Relaxed point defects in Zr8O2N3 (R-3m)

Each is one defect in a periodic cell, named by the atoms that it adds and removes. Nearby atoms may have rearranged, and its site needn't be the most stable one. Unless it was free, the lattice is the bulk crystal's, which may come from another functional.

One N vacancy (N17O12Zr48), relaxed in r2SCAN:
77
Lattice="3.2584 1.8812 -10.5031 -6.5168 7.5249 5.2515 13.0335 0 0" pbc="T T T"
O 3.258 1.882 -10.487
Zr 9.772 3.741 -9.19
Zr 3.26 3.755 -9.149
Zr 6.518 3.764 -9.113
Zr 13.033 3.755 -9.126
N 1.629 2.822 -7.877
N 4.895 2.822 -7.867
N 8.146 2.822 -7.877
N 11.397 2.822 -7.887
N 6.519 5.642 -7.869
Zr 3.259 1.889 -6.629
Zr 6.52 1.903 -6.565
Zr 9.774 1.879 -6.642
Zr 13.032 1.889 -6.606
Zr 1.612 4.705 -6.616
Zr 4.891 4.707 -6.601
Zr 8.146 4.697 -6.605
Zr 11.421 4.695 -6.62
O 6.518 3.786 -5.276
O 13.034 3.761 -5.267
O 3.257 9.383 -5.227
Zr 1.609 2.83 -3.911
Zr 4.894 2.831 -3.917
Zr 8.143 2.831 -3.92
Zr 11.422 2.831 -3.914
Zr -0.003 5.633 -3.911
Zr 3.252 5.641 -3.875
Zr 6.519 5.583 -3.884
Zr 9.783 5.644 -3.878
Zr -1.645 8.474 -3.883
Zr 1.63 8.472 -3.898
Zr 4.885 8.462 -3.902
Zr 8.163 8.464 -3.887
N 0 1.881 -2.626
O 3.234 1.883 -2.622
O 9.799 1.88 -2.63
N 1.632 4.694 -2.632
N 4.873 4.728 -2.621
N 8.163 4.727 -2.621
N 11.4 4.694 -2.631
N -3.255 7.526 -2.608
O -0.004 7.53 -2.608
N 3.256 7.527 -2.634
O 6.52 7.505 -2.624
Zr 6.515 3.741 -1.366
Zr -0.001 3.762 -1.393
Zr 3.281 3.767 -1.365
Zr 9.753 3.763 -1.37
Zr 1.644 6.569 -1.352
Zr 1.611 0.932 -1.338
Zr 4.891 0.932 -1.331
Zr 8.14 0.932 -1.335
Zr 11.424 0.932 -1.34
Zr -1.641 6.568 -1.349
Zr 4.876 6.572 -1.34
Zr 8.156 6.571 -1.339
O -3.258 5.644 0
O 3.258 5.644 0
Zr -1.639 4.716 1.339
Zr 1.641 4.716 1.34
Zr 8.157 4.72 1.349
Zr 4.873 4.718 1.352
Zr -3.236 7.525 1.37
Zr 0.001 7.546 1.366
Zr 3.236 7.521 1.365
Zr 6.517 7.526 1.393
O -0.003 3.782 2.624
O 6.521 3.757 2.608
N 9.772 3.761 2.608
N -4.883 6.593 2.631
N -1.646 6.56 2.621
N 1.644 6.56 2.621
N 4.885 6.594 2.632
Zr -3.266 5.643 3.878
Zr 3.264 5.646 3.875
Zr -0.002 5.705 3.884
Zr 6.52 5.654 3.911
